Relaxed surfaces of TaMn3 (P3m1)

Miller indices refer to the conventional cell with roughly a = 4.7 Å, c = 7.7 Å. A slab's termination, or an adsorbate's site, needn't be the most stable one. Unless it was free, the lattice is the bulk crystal's, which may come from another functional.

A (11-20) slab (90 Mn and 30 Ta atoms), relaxed in PBEsol with the first 48 atoms held:
120
Lattice="8.1261 0 0 -0.0167 15.4761 0 0 0 25.5121" pbc="T T F"
Mn 4.018 1.396 11.019
Ta -0.002 2.854 11.019
Mn 5.416 3.347 11.019
Ta 2.705 3.913 11.019
Mn 6.802 5.3 11.019
Mn 2.704 6.72 11.019
Mn 5.399 7.216 11.019
Ta 8.116 7.661 11.019
Mn 4.01 9.134 11.019
Ta -0.01 10.592 11.019
Mn 5.408 11.085 11.019
Ta 2.697 11.651 11.019
Mn 6.794 13.038 11.019
Mn 2.696 14.458 11.019
Mn 5.391 14.954 11.019
Ta 8.108 15.399 11.019
Mn 2.057 1.392 12.145
Mn 2.049 9.13 12.145
Mn 6.12 1.392 12.24
Mn 0.65 5.312 12.154
Mn 4.713 5.312 12.231
Mn 6.112 9.13 12.24
Mn 0.642 13.05 12.154
Mn 4.705 13.05 12.231
Mn 8.081 1.396 13.367
Ta 4.061 2.854 13.367
Mn 1.353 3.347 13.367
Ta 6.768 3.913 13.367
Mn 2.739 5.3 13.367
Mn 6.767 6.72 13.367
Mn 1.336 7.216 13.367
Ta 4.053 7.661 13.367
Mn 8.073 9.134 13.367
Ta 4.053 10.592 13.367
Mn 1.345 11.085 13.367
Ta 6.76 11.651 13.367
Mn 2.731 13.038 13.367
Mn 6.759 14.458 13.367
Mn 1.328 14.954 13.367
Ta 4.045 15.399 13.367
Mn 6.12 1.392 14.493
Mn 4.713 5.312 14.502
Mn 6.112 9.13 14.493
Mn 4.705 13.05 14.502
Mn 2.057 1.392 14.588
Mn 0.65 5.312 14.579
Mn 2.049 9.13 14.588
Mn 0.642 13.05 14.579
Mn 5.972 1.291 7.42
Mn 2.172 1.353 7.361
Mn 0.412 5.462 7.356
Mn 5.963 9.029 7.42
Mn 2.163 9.091 7.361
Mn 0.403 13.2 7.356
Mn 5.211 5.509 7.492
Mn 5.203 13.247 7.492
Mn 8.072 1.356 8.629
Mn 2.741 5.29 8.625
Mn 8.064 9.094 8.629
Mn 2.732 13.028 8.625
Ta 4.058 2.89 8.677
Mn 1.387 3.374 8.651
Ta 6.837 3.784 8.682
Ta 4.05 10.628 8.677
Mn 1.379 11.112 8.651
Ta 6.829 11.522 8.682
Mn 1.28 7.233 8.778
Ta 4.033 7.671 8.789
Mn 1.272 14.971 8.778
Ta 4.024 15.409 8.789
Mn 6.74 6.729 8.897
Mn 6.731 14.467 8.897
Mn 2.041 1.421 9.841
Mn 6.124 1.385 9.767
Mn 0.679 5.295 9.807
Mn 4.711 5.285 9.753
Mn 6.115 9.123 9.767
Mn 2.033 9.16 9.841
Mn 0.671 13.033 9.807
Mn 4.703 13.023 9.753
Mn 5.388 7.216 15.649
Mn 5.38 14.954 15.649
Mn 4.013 1.389 15.685
Ta 0.001 2.851 15.72
Mn 5.406 3.347 15.709
Ta 2.709 3.908 15.711
Mn 6.812 5.299 15.657
Mn 2.704 6.718 15.653
Ta 0.022 7.668 15.672
Mn 4.005 9.127 15.685
Ta -0.007 10.589 15.72
Mn 5.398 11.085 15.709
Ta 2.7 11.646 15.711
Mn 6.804 13.037 15.657
Mn 2.696 14.456 15.653
Ta 0.014 15.406 15.672
Mn 2.077 1.391 16.959
Mn 0.666 5.282 16.981
Mn 4.681 5.295 17.041
Mn 2.069 9.129 16.959
Mn 0.657 13.02 16.981
Mn 4.673 13.033 17.041
Mn 6.119 1.417 17.076
Mn 6.111 9.155 17.076
Mn 6.741 6.757 17.729
Mn 6.733 14.495 17.729
Ta 4.145 2.803 17.95
Ta 4.079 7.592 17.87
Ta 4.137 10.542 17.95
Ta 4.07 15.33 17.87
Ta 6.789 4.026 17.962
Mn 2.735 5.182 18.046
Mn 1.279 7.235 17.998
Ta 6.781 11.764 17.962
Mn 2.727 12.92 18.046
Mn 1.271 14.973 17.998
Mn 8.015 1.447 18.096
Mn 1.375 3.277 18.115
Mn 8.007 9.185 18.096
Mn 1.367 11.015 18.115

A (01-13) slab (54 Mn and 18 Ta atoms, net moment 0.9 μB), relaxed in PBEsol with the first 26 atoms held:
72
Lattice="4.6954 0 0 -2.3477 14.4449 0 0 0 27.744" pbc="T T F"
Mn 2.348 13.073 11.588
Mn 0 9.766 11.803
Ta 2.348 6.181 12.324
Mn 1.126 3.701 12.491
Mn 3.569 3.701 12.491
Ta 0 1.179 12.623
Mn 0 7.555 12.67
Ta 0 13.912 12.79
Mn -1.135 11.427 12.871
Mn 1.135 11.427 12.871
Mn 2.348 8.976 12.984
Mn 0 5.355 13.545
Mn 2.348 2.059 13.764
Mn 2.348 13.197 13.98
Ta 0 9.611 14.5
Mn 1.221 7.132 14.668
Mn 3.474 7.132 14.668
Ta 2.348 4.61 14.799
Mn 2.348 10.986 14.846
Mn 1.135 0.413 15.048
Mn 3.56 0.413 15.048
Ta 0 2.898 14.967
Mn 0 12.407 15.16
Mn 2.348 8.786 15.722
Mn 0 5.49 15.941
Mn 2.348 2.183 16.156
Mn -0.006 2.732 7.406
Mn -1.097 11.228 8.128
Mn 1.171 11.253 8.144
Ta -0.014 13.828 8.103
Mn -0.011 0.707 8.435
Ta 2.341 8.745 8.388
Mn 1.124 4.481 8.545
Ta -0.006 6.961 8.55
Mn 3.562 4.484 8.552
Mn 2.345 2.165 8.756
Mn 2.345 12.87 9.08
Mn -0.025 9.56 9.285
Mn 2.345 6.312 9.463
Ta -0.002 2.786 10.195
Mn 1.208 0.252 10.319
Mn 3.495 0.252 10.32
Ta -0.006 12.18 10.449
Mn 2.348 4.157 10.542
Ta 2.338 10.475 10.616
Mn -1.217 7.985 10.711
Mn 1.213 7.993 10.705
Mn 0.001 5.583 10.846
Mn 2.346 1.91 11.375
Ta 2.347 13.033 16.667
Mn -1.139 10.558 16.851
Mn 1.137 10.558 16.851
Ta 0 8.053 16.982
Mn 0 14.404 16.97
Ta 2.348 6.351 17.106
Mn 1.186 3.84 17.224
Mn 3.509 3.84 17.224
Mn 0 1.334 17.311
Mn 0 12.231 17.901
Mn 2.348 8.997 18.248
Mn 0 5.655 18.461
Ta 2.348 1.954 18.764
Mn -1.18 14.039 19.028
Mn 1.179 14.039 19.027
Ta 2.348 11.579 19.131
Mn 0 3.408 19.22
Ta 0 9.819 19.201
Mn 2.348 4.764 19.315
Mn 1.232 7.273 19.297
Mn 3.462 7.273 19.298
Mn 0 1.271 20.008
Mn 0 12.323 20.264

A (10-13) slab (54 Mn and 18 Ta atoms, net moment 0.4 μB), relaxed in PBEsol with the first 26 atoms held:
72
Lattice="4.6954 0 0 -2.3477 14.4308 0 0 0 27.7872" pbc="T T F"
Mn 0 13.72 11.623
Mn 0 2.574 11.807
Mn 2.348 5.847 11.999
Ta 0 9.472 12.594
Mn -1.221 11.948 12.753
Mn 1.221 11.948 12.753
Ta 0 0.043 12.889
Mn 2.348 8.065 12.904
Mn 2.348 1.686 12.96
Mn 1.212 4.174 13.047
Mn 3.483 4.174 13.047
Ta 0 6.62 13.151
Mn 2.348 10.29 13.801
Mn 0 13.576 13.986
Mn 0 2.418 14.177
Ta 2.348 6.043 14.772
Mn -1.126 8.518 14.931
Mn 1.126 8.518 14.931
Mn 0 4.635 15.083
Ta 0 11.044 15.068
Mn 2.348 12.687 15.138
Mn 1.135 0.745 15.226
Mn 3.56 0.745 15.226
Ta 2.348 3.19 15.33
Mn 0 6.861 15.98
Mn 2.348 10.146 16.165
Mn 0.011 9.488 7.557
Mn 2.35 12.962 7.652
Ta 2.328 1.892 8.315
Mn 1.194 4.4 8.379
Mn 3.512 4.416 8.4
Mn -0.009 0.542 8.56
Ta 0.036 6.872 8.649
Mn -1.265 11.059 8.667
Mn 1.268 11.064 8.666
Mn 2.356 8.565 8.786
Ta -0.002 13.482 8.842
Mn -0.015 2.741 9.343
Mn 2.369 5.997 9.589
Mn 0.006 9.305 9.783
Ta 2.348 12.903 10.422
Mn 1.2 0.958 10.577
Mn 3.491 0.955 10.581
Ta 2.336 3.45 10.718
Mn 0.002 11.486 10.711
Mn 0.012 5.1 10.796
Mn -1.139 7.583 10.877
Mn 1.138 7.593 10.88
Ta 2.35 10.075 11.02
Mn -0.008 13.401 16.366
Ta -0.001 2.601 16.944
Mn 1.237 5.09 17.095
Mn 3.477 5.1 17.081
Mn 2.351 1.188 17.233
Ta 2.348 7.656 17.223
Mn -0.004 9.281 17.295
Mn -1.161 11.721 17.411
Mn 1.128 11.72 17.413
Ta 2.338 14.175 17.503
Mn 2.355 3.436 18.301
Mn 0.006 6.741 18.411
Mn 2.343 9.946 18.621
Ta -0.039 13.606 19.114
Mn 1.188 1.672 19.257
Mn 3.595 1.671 19.273
Ta -0.004 4.265 19.274
Mn 2.351 5.913 19.274
Mn 2.326 12.124 19.454
Mn -1.188 8.245 19.574
Mn 1.194 8.25 19.57
Ta -0.009 10.714 19.607
Mn 2.25 14.2 20.222

A (10-10) slab (54 Mn and 18 Ta atoms), relaxed in PBEsol with the first 24 atoms held:
72
Lattice="9.046 0 0 4.185 8.0281 0 0 0 25.8398" pbc="T T F"
Mn 4.534 2.758 11.516
Mn 11.15 6.772 11.516
Ta 4.553 0.025 11.56
Mn 6.954 1.48 11.561
Ta 2.122 4.039 11.56
Mn 4.523 5.494 11.561
Mn 9.604 1.763 12.215
Mn 8.43 3.696 12.209
Mn 7.174 5.777 12.215
Mn 5.999 7.71 12.209
Mn 2.853 1.738 12.916
Mn 6.156 3.755 12.909
Mn 9.469 5.752 12.916
Mn 12.771 7.769 12.909
Mn 5.145 1.723 13.61
Mn 3.905 3.795 13.615
Mn 11.761 5.737 13.61
Mn 10.52 7.809 13.615
Mn 1.18 0.726 14.324
Ta 7.754 1.972 14.269
Ta 10.261 3.491 14.27
Mn 7.796 4.741 14.324
Ta 5.323 5.986 14.269
Ta 7.831 7.505 14.27
Mn 5.834 0.816 7.298
Mn 3.404 4.83 7.298
Ta 3.347 2.016 7.623
Ta 9.963 6.03 7.623
Mn 5.666 3.489 7.806
Mn 12.281 7.503 7.806
Mn 9.656 1.607 8.14
Mn 8.366 3.805 8.128
Mn 7.226 5.621 8.14
Mn 5.935 7.819 8.128
Mn 10.663 3.723 8.696
Mn 8.233 7.737 8.696
Mn 7.405 1.789 8.857
Mn 4.974 5.803 8.857
Mn 5.128 1.748 9.541
Mn 3.88 3.78 9.534
Mn 11.744 5.762 9.541
Mn 10.495 7.794 9.534
Ta 2.431 1.481 10.218
Mn 9.016 2.738 10.221
Ta 9.046 5.495 10.218
Mn 6.586 6.753 10.221
Ta 6.534 3.977 10.275
Ta 13.15 7.991 10.275
Mn 5.727 0.736 15.59
Ta 3.324 2.026 15.609
Mn 5.744 3.488 15.551
Mn 3.297 4.75 15.59
Ta 9.94 6.041 15.609
Mn 12.359 7.502 15.551
Mn 9.622 1.726 16.288
Mn 8.398 3.731 16.294
Mn 7.191 5.74 16.288
Mn 5.968 7.745 16.294
Mn 7.317 1.71 17.011
Mn 4.887 5.724 17.011
Mn 10.69 3.738 17.141
Mn 8.259 7.753 17.141
Mn 5.014 1.803 17.613
Mn 3.906 3.678 17.638
Mn 11.63 5.817 17.613
Mn 10.522 7.692 17.638
Ta 6.518 3.959 18.105
Ta 13.134 7.973 18.105
Ta 2.388 1.446 18.224
Ta 9.004 5.46 18.224
Mn 8.964 2.693 18.541
Mn 6.534 6.707 18.541

A (10-13) slab (54 Mn and 18 Ta atoms, net moment 1.3 μB), relaxed in PBEsol with the first 26 atoms held:
72
Lattice="4.6954 0 0 -2.3477 14.4308 0 0 0 27.7806" pbc="T T F"
Mn 2.348 10.146 11.616
Mn 0 13.419 11.807
Ta 0 2.613 12.402
Mn 1.221 5.089 12.561
Mn 3.474 5.089 12.561
Mn 2.348 1.206 12.713
Ta 2.348 7.615 12.698
Mn 0 9.258 12.768
Mn -1.135 11.746 12.856
Mn 1.135 11.746 12.856
Ta 2.348 14.192 12.96
Mn 2.348 3.431 13.61
Mn 0 6.717 13.795
Mn 2.348 9.99 13.986
Ta 0 13.615 14.581
Mn 1.126 1.659 14.74
Mn 3.569 1.659 14.74
Ta 0 4.185 14.877
Mn 2.348 5.828 14.947
Mn 2.348 12.207 14.892
Mn -1.212 8.316 15.034
Mn 1.212 8.316 15.034
Ta 0 10.762 15.139
Mn 0 0.002 15.788
Mn 2.348 3.287 15.973
Mn 0 6.56 16.165
Mn 2.344 6.066 7.5
Ta 0.022 9.463 8.125
Mn -1.177 11.986 8.219
Mn 1.128 11.981 8.201
Mn 2.356 8.102 8.358
Mn 1.229 4.139 8.534
Mn 3.464 4.143 8.532
Ta 2.323 14.425 8.479
Mn 2.346 1.71 8.644
Ta 0 6.625 8.667
Mn 2.366 10.311 9.141
Mn -0.013 13.591 9.412
Mn -0.003 2.458 9.487
Ta 2.346 6.039 10.235
Mn -1.148 8.531 10.388
Mn 1.151 8.537 10.383
Mn -0.001 4.637 10.54
Ta 0.013 11.023 10.528
Mn 2.336 12.657 10.615
Mn 1.122 0.732 10.688
Mn 3.576 0.742 10.692
Ta 2.346 3.203 10.826
Mn -0.001 6.878 11.422
Ta 2.348 10.166 16.749
Mn -1.147 12.673 16.89
Mn 1.114 12.664 16.904
Ta 2.343 0.784 17.039
Mn -0.001 2.42 17.105
Mn -0.012 8.755 17.085
Mn 1.159 4.866 17.213
Mn 3.567 4.86 17.219
Ta 2.363 7.324 17.326
Mn -0.029 10.997 17.998
Mn 2.327 14.313 18.209
Mn 2.349 3.076 18.431
Ta 0.055 6.728 18.924
Mn 1.224 9.213 19.102
Ta 2.293 11.846 19.108
Mn -0.045 13.454 19.133
Mn 2.38 5.247 19.245
Mn -1.218 9.217 19.169
Mn 1.186 1.366 19.386
Mn 3.491 1.368 19.386
Ta 0.013 3.838 19.414
Mn 2.473 7.294 20.071
Mn -0.115 11.156 20.23

A (01-13) slab (54 Mn and 18 Ta atoms, net moment 7.3 μB), relaxed in PBEsol with the first 26 atoms held:
72
Lattice="4.6954 0 0 -2.3477 14.4449 0 0 0 27.4384" pbc="T T F"
Mn 2.348 10.488 11.282
Ta 0 6.902 11.803
Mn 1.221 4.422 11.971
Mn 3.474 4.422 11.971
Ta 2.348 1.9 12.102
Mn 2.348 8.276 12.149
Ta 0 0.188 12.269
Mn -1.212 12.148 12.35
Mn 1.212 12.148 12.35
Mn 0 9.697 12.463
Mn 2.348 6.076 13.024
Mn 0 2.781 13.244
Mn 0 13.919 13.459
Ta 2.348 10.333 13.98
Mn -1.126 7.853 14.147
Mn 1.126 7.853 14.147
Ta 0 5.331 14.278
Mn 0 11.707 14.326
Ta 2.348 3.619 14.446
Mn 1.212 1.134 14.527
Mn 3.483 1.134 14.527
Mn 2.348 13.128 14.639
Mn 0 9.507 15.201
Mn 2.348 6.212 15.42
Mn 0 2.905 15.635
Ta 0 13.764 16.156
Mn 1.321 11.937 7.627
Mn -1.071 11.985 7.619
Ta -0.007 0.137 7.661
Mn 2.353 1.672 7.657
Ta 0.001 9.432 7.878
Mn 1.285 5.134 7.995
Mn 3.401 5.128 7.99
Ta 2.347 7.641 8.06
Mn -0.002 2.904 8.34
Mn -0.029 13.668 8.588
Mn 2.319 10.268 8.766
Mn -0.006 6.988 8.936
Ta 2.346 3.492 9.699
Mn 1.181 0.997 9.787
Mn 3.532 0.994 9.793
Ta 2.339 12.902 9.936
Mn 0.002 4.889 9.986
Ta -0.01 11.196 10.085
Mn -1.126 8.71 10.188
Mn 1.131 8.698 10.198
Mn 2.348 6.291 10.329
Mn -0.003 2.628 10.869
Mn 0.002 13.773 11.068
Mn -1.223 11.285 16.326
Mn 1.224 11.285 16.325
Ta 2.348 8.758 16.441
Mn 0 0.687 16.459
Ta 0 7.066 16.588
Mn 1.161 4.558 16.704
Mn 3.536 4.558 16.704
Mn 2.348 2.06 16.794
Mn 2.348 12.964 17.396
Mn 0.001 9.691 17.645
Mn 2.348 6.379 17.941
Ta 0.001 2.684 18.248
Mn 1.175 0.317 18.526
Mn 3.519 0.317 18.526
Ta 0 12.311 18.59
Mn 2.348 4.147 18.703
Ta 2.348 10.508 18.7
Mn 0.001 5.517 18.798
Mn -1.128 8.014 18.836
Mn 1.128 8.014 18.836
Mn 2.349 2.016 19.475
Mn 2.348 13.012 19.804
Mn 0 10.026 20.06

A (21-33) slab (72 Mn and 24 Ta atoms, net moment 6.9 μB), relaxed in PBEsol with the first 36 atoms held:
96
Lattice="9.0535 0 0 1.2192 12.3586 0 0 0 25.0609" pbc="T T F"
Mn 7.506 0.655 10.739
Ta 6.31 4.74 10.676
Mn 8.136 6.774 10.696
Ta 1.681 6.089 10.832
Mn 5.825 7.461 10.827
Mn 0.875 8.839 10.794
Mn 2.937 1.899 10.916
Mn 3.522 8.153 10.97
Ta 5.405 10.177 11.014
Mn 8.09 10.782 11.408
Mn 1.305 11.48 11.479
Mn 3.569 12.17 11.559
Ta 5.092 0.405 11.995
Mn 6.917 2.439 12.016
Mn 4.607 3.125 12.146
Mn 8.71 4.504 12.113
Mn 7.507 8.678 12.059
Ta 0.462 1.754 12.151
Mn 2.938 9.923 12.236
Mn 2.303 3.818 12.289
Ta 4.186 5.842 12.333
Mn 6.872 6.446 12.728
Mn 9.141 7.145 12.798
Mn 2.351 7.835 12.878
Ta 5.092 8.428 13.314
Mn 6.918 10.462 13.335
Mn 7.492 0.169 13.432
Mn 6.289 4.343 13.378
Ta 9.517 9.777 13.471
Mn 4.608 11.149 13.466
Mn 1.719 5.587 13.555
Mn 2.304 11.841 13.608
Ta 2.968 1.507 13.653
Mn 5.653 2.111 14.047
Mn 7.922 2.81 14.118
Mn 1.132 3.5 14.198
Mn 4.797 0.689 7.528
Mn 1.503 11.734 7.484
Mn 3.616 12.296 7.772
Mn 0.344 2.756 7.918
Mn 9.877 9.235 8.148
Ta 7.443 0.958 8.182
Mn 5.39 10.595 8.242
Mn 7.034 3.723 8.317
Mn 4.837 4.335 8.307
Ta 2.859 2.437 8.351
Mn 2.089 5.113 8.37
Ta 6.604 6.529 8.488
Mn 9.314 7.113 8.687
Mn 4.837 8.559 8.863
Mn 2.559 7.734 8.952
Mn 8.721 4.987 9.271
Mn 9.412 11.047 9.327
Ta 7.523 9.11 9.359
Mn 7.056 11.763 9.435
Mn 4.203 6.263 9.518
Ta 2.887 10.413 9.513
Mn 3.526 0.117 9.633
Mn 0.834 0.842 9.607
Ta 5.381 2.14 9.726
Mn 8.105 2.812 10.053
Mn 1.263 3.453 10.159
Mn 3.591 4.202 10.226
Ta 3.837 4.096 14.628
Mn 6.317 12.348 14.648
Mn 5.631 6.162 14.658
Mn 7.515 8.188 14.711
Ta 8.324 5.439 14.756
Mn 3.381 6.776 14.831
Mn 0.483 1.288 14.858
Mn 1.086 7.493 14.951
Ta 2.974 9.539 14.961
Mn 5.644 10.068 15.361
Mn 7.979 10.837 15.406
Mn 10.163 11.522 15.547
Mn 6.283 3.849 15.865
Ta 3.827 12.166 15.901
Ta 7.071 1.148 16.073
Mn 4.487 1.75 16.054
Mn 5.014 8.043 16.117
Mn 2.233 2.462 16.156
Mn 8.826 3.237 16.3
Mn 9.567 9.301 16.271
Ta 1.706 5.065 16.365
Mn 6.678 6.455 16.617
Mn 4.424 5.701 16.778
Mn 8.998 7.036 16.833
Mn 6.282 11.748 17.024
Ta 2.543 7.754 17.114
Ta 7.202 9.038 17.195
Mn 4.012 3.582 17.264
Mn 2.227 10.623 17.26
Ta 0.589 1.146 17.388
Mn 4.419 9.943 17.423
Mn 8.169 4.928 17.513
Mn 8.881 11.345 17.689

A (21-33) slab (72 Mn and 24 Ta atoms, net moment 4.2 μB), relaxed in PBEsol with the first 36 atoms held:
96
Lattice="9.0535 0 0 1.2192 12.3586 0 0 0 25.0188" pbc="T T F"
Mn 2.69 7.741 10.821
Mn 4.959 8.44 10.892
Mn 7.223 9.13 10.972
Ta 9.964 9.723 11.408
Mn 2.737 11.756 11.429
Mn 3.31 1.463 11.526
Mn 2.107 5.637 11.472
Mn 8.26 0.085 11.559
Mn 6.591 6.882 11.649
Ta 5.335 11.071 11.564
Mn 5.957 0.777 11.702
Ta 7.84 2.801 11.746
Mn 1.472 3.406 12.141
Mn 3.741 4.104 12.211
Mn 6.004 4.794 12.291
Ta 8.746 5.387 12.728
Mn 1.518 7.421 12.748
Mn 0.889 1.302 12.791
Mn 3.311 9.487 12.845
Ta 4.117 6.736 12.884
Mn 8.261 8.108 12.879
Mn 5.373 2.547 12.968
Mn 5.958 8.8 13.021
Ta 7.841 10.824 13.066
Mn 1.472 11.429 13.46
Mn 3.741 12.128 13.531
Mn 4.786 0.459 13.611
Ta 7.528 1.052 14.047
Mn 9.353 3.086 14.067
Mn 9.943 9.325 14.11
Ta 2.898 2.401 14.203
Mn 7.043 3.773 14.198
Mn 2.093 5.151 14.165
Mn 4.739 4.465 14.341
Mn 5.374 10.57 14.288
Ta 6.622 6.489 14.385
Mn 5.192 12.252 7.407
Mn 8.491 1.244 7.643
Mn 4.451 6.29 7.571
Mn 1.579 0.556 7.738
Mn 9.091 7.57 7.709
Ta 3.373 10.187 7.668
Mn 5.696 1.995 7.829
Ta 1.203 3.467 7.926
Ta 7.703 11.576 7.882
Mn 3.966 4.098 8.112
Mn 6.228 4.691 8.332
Mn 8.507 5.517 8.262
Mn 3.297 1.966 8.721
Mn 4.045 8.004 8.747
Ta 2.142 6.08 8.784
Mn 1.628 8.772 8.847
Mn 7.839 3.196 8.935
Ta 6.544 7.395 8.956
Mn 8.364 9.393 8.993
Mn 5.715 10.134 9.045
Ta 1.192 11.393 9.119
Mn 3.906 12.086 9.505
Mn 4.906 0.424 9.602
Mn 7.246 1.142 9.619
Ta 0.902 1.686 10.088
Mn 2.747 3.74 10.084
Mn 9.474 4.431 10.243
Mn 3.33 9.935 10.17
Ta 5.313 3.054 10.291
Mn 7.192 5.1 10.346
Mn 4.52 5.801 10.263
Ta 9.054 7.144 10.413
Mn 7.792 11.219 10.384
Mn 9.287 7.031 14.764
Mn 2.55 7.769 14.831
Mn 4.777 8.438 14.97
Ta 7.482 9.101 15.294
Ta 2.947 10.405 15.428
Mn 9.343 11.092 15.438
Mn 0.88 0.789 15.45
Mn 8.659 5.023 15.533
Mn 7.069 11.808 15.624
Mn 3.458 0.214 15.732
Ta 5.386 2.069 15.742
Mn 4.163 6.291 15.736
Mn 1.263 3.466 16.068
Mn 8.055 2.695 16.175
Mn 3.606 4.09 16.248
Ta 6.223 4.735 16.528
Mn 0.878 8.745 16.475
Ta 1.767 6.058 16.657
Mn 7.602 0.61 16.789
Mn 5.881 7.575 16.78
Mn 2.843 2.057 16.93
Mn 8.101 6.981 16.858
Ta 5.445 10.307 16.88
Mn 3.417 8.353 17.165
Mn 1.365 11.012 17.25
Mn 8.107 10.34 17.543
Mn 3.472 11.937 17.527

A (0001) slab (36 Mn and 12 Ta atoms), relaxed in PBEsol with the first 16 atoms held:
48
Lattice="4.6954 0 0 0 8.1261 0 0 0 28.9681" pbc="T T F"
Mn 2.348 1.345 11.814
Mn 0 5.408 11.814
Ta 0 2.697 12.381
Ta 2.348 6.76 12.381
Mn 1.135 0.642 13.78
Mn 3.56 0.642 13.78
Mn 2.348 2.731 13.768
Mn 1.212 4.705 13.78
Mn 3.483 4.705 13.78
Mn 0 6.794 13.768
Mn 0 2.696 15.188
Mn 2.348 6.759 15.188
Mn 2.348 1.328 15.684
Mn 0 5.391 15.684
Ta 2.348 4.045 16.128
Ta 0 8.108 16.128
Mn 0 2.706 7.724
Mn 2.348 6.769 7.724
Mn 2.348 1.393 7.771
Mn 0 5.456 7.771
Ta 0 0.006 8.456
Ta 2.348 4.069 8.456
Mn 1.146 2.03 9.853
Mn 3.549 2.03 9.853
Mn 0 4.03 9.86
Mn 1.202 6.093 9.853
Mn 3.494 6.093 9.853
Mn 2.348 8.093 9.86
Ta 2.348 4.046 11.344
Ta 0 8.109 11.344
Mn 1.118 2.044 17.588
Mn 3.577 2.044 17.588
Mn 0 3.985 17.586
Mn 1.23 6.107 17.588
Mn 3.466 6.107 17.588
Mn 2.348 8.048 17.586
Ta 2.348 4.049 19.067
Ta 0 8.112 19.067
Mn 2.348 1.351 19.469
Mn 0 5.414 19.469
Ta 0 2.704 20.174
Ta 2.348 6.767 20.174
Mn 1.123 0.641 21.444
Mn 3.572 0.641 21.444
Mn 1.224 4.704 21.444
Mn 3.471 4.704 21.444
Mn 2.348 2.617 21.502
Mn 0 6.68 21.502

A (10-11) slab (36 Mn and 12 Ta atoms, net moment 1.9 μB), relaxed in PBEsol with the first 17 atoms held:
48
Lattice="4.6954 0 0 -2.3477 8.736 0 0 0 28.7323" pbc="T T F"
Mn 0 3.749 11.688
Mn 0 1.372 12.02
Mn 2.348 7.735 12.341
Ta 2.348 5.034 12.41
Ta 2.348 0.243 12.955
Mn 1.221 2.776 13.551
Mn 3.474 2.776 13.551
Mn 0 4.802 13.808
Mn -1.212 6.807 14.084
Mn 1.212 6.807 14.084
Ta 0 0.552 14.648
Mn 2.348 1.863 15.287
Mn 2.348 4.607 15.25
Mn 0 8.222 15.619
Mn 0 5.849 15.94
Ta 0 3.148 16.009
Ta 2.348 7.093 16.554
Ta -0.001 4.377 7.706
Mn 2.347 5.756 7.984
Mn 2.348 3.213 8.384
Mn 2.348 8.287 8.356
Mn 2.348 0.959 8.602
Ta -0.001 6.933 8.903
Ta 0 2.129 9.355
Mn -1.166 4.673 9.952
Mn 1.166 4.673 9.952
Mn 2.347 6.692 10.259
Mn -1.105 8.71 10.502
Mn 1.105 8.711 10.501
Ta 2.348 2.446 11.048
Mn 0.001 6.463 11.682
Mn 1.13 0.889 17.138
Mn 3.567 0.885 17.131
Mn 2.343 2.916 17.393
Mn -1.168 4.931 17.698
Mn 1.151 4.923 17.686
Ta 0.003 7.392 18.237
Mn 0.001 2.763 18.775
Mn -2.337 8.701 18.866
Mn 2.35 6.318 19.319
Ta 2.373 1.284 19.575
Mn 2.32 3.958 19.605
Ta -0.006 5.227 20.131
Mn -1.1 7.707 20.748
Mn 1.067 7.709 20.745
Mn 0.05 1.033 20.783
Mn 3.502 3.137 21.139
Mn 1.046 2.953 21.276

A (12-33) slab (72 Mn and 24 Ta atoms, net moment 1.7 μB), relaxed in PBEsol with the first 37 atoms held:
96
Lattice="9.046 0 0 -1.2051 12.3599 0 0 0 25.0775" pbc="T T F"
Ta 2.37 7.367 10.487
Mn -0.238 7.977 10.839
Mn 6.516 8.664 10.937
Mn 4.221 9.36 11.026
Mn 1.57 9.96 11.411
Mn -0.26 11.994 11.435
Ta 8.209 1.702 11.527
Mn 0.363 5.875 11.478
Mn 3.196 0.324 11.589
Ta 6.096 11.298 11.629
Mn 4.843 7.11 11.707
Mn 5.47 1.005 11.76
Ta 3.582 3.03 11.807
Mn 0.974 3.64 12.16
Mn 7.728 4.328 12.258
Mn 5.433 5.023 12.346
Mn 2.782 5.623 12.731
Mn 1.575 1.538 12.798
Mn 0.952 7.657 12.755
Ta -0.831 9.725 12.847
Ta 7.308 6.961 12.949
Mn 3.203 8.347 12.909
Mn 6.055 2.774 13.027
Mn 5.477 9.028 13.081
Ta 3.589 11.053 13.127
Mn 0.98 11.663 13.48
Mn 7.734 12.351 13.578
Mn 6.644 0.686 13.666
Mn 3.994 1.286 14.052
Mn 2.164 3.321 14.075
Mn 1.581 9.561 14.118
Mn 4.415 4.01 14.229
Ta 0.381 5.388 14.167
Ta 8.52 2.624 14.269
Mn 6.061 10.797 14.348
Mn 6.689 4.691 14.401
Ta 4.801 6.717 14.448
Mn 7.492 0.176 7.359
Mn 6.955 6.447 7.543
Mn 0.758 0.945 7.712
Mn 3.056 1.501 7.739
Ta 5.732 2.372 7.725
Mn 2.305 7.775 7.754
Mn -0.828 10.583 7.775
Ta 3.677 11.91 7.848
Ta 1.234 3.607 8.037
Mn 7.622 4.366 8.192
Mn 5.246 5.01 8.335
Mn 2.918 5.738 8.361
Mn 7.55 8.236 8.71
Mn 8.131 2.169 8.763
Mn 0.35 6.236 8.916
Ta 5.767 10.318 8.935
Mn 3.616 3.441 8.981
Ta 4.82 7.591 8.957
Mn 0.761 8.989 8.977
Mn 3.035 9.657 9.04
Ta 1.204 11.702 9.233
Mn 7.569 12.337 9.504
Mn 6.519 0.641 9.604
Mn 4.191 1.364 9.713
Mn 1.575 1.924 10.137
Mn -0.271 3.967 10.114
Ta 6.953 6.052 10.233
Mn -0.84 10.166 10.183
Ta 6.085 3.276 10.339
Mn 1.997 4.647 10.31
Mn 4.24 5.313 10.417
Mn 3.647 11.434 10.418
Mn 2.213 7.3 14.804
Mn -0.113 7.986 14.928
Mn 6.658 8.651 14.992
Mn 3.96 9.294 15.267
Mn 2.176 11.359 15.436
Mn 2.808 5.233 15.54
Ta 1.586 1.059 15.552
Ta -0.535 10.608 15.553
Mn 4.385 12.046 15.555
Ta 5.999 2.366 15.709
Mn 7.952 0.418 15.805
Mn 7.282 6.474 15.818
Mn 3.429 2.97 16.182
Mn 1.15 3.706 16.198
Mn 7.826 4.355 16.365
Mn 5.215 4.959 16.456
Mn 5.606 7.771 16.689
Ta 1.579 8.998 16.68
Mn 3.994 0.91 16.808
Ta 0.667 6.266 16.814
Mn 3.437 7.105 16.837
Ta 5.936 10.436 16.838
Mn 8.53 2.272 16.942
Mn 7.989 8.487 17.216
Mn 1.094 11.563 17.31
Mn 3.431 10.7 17.456
Mn -1.101 12.143 17.645
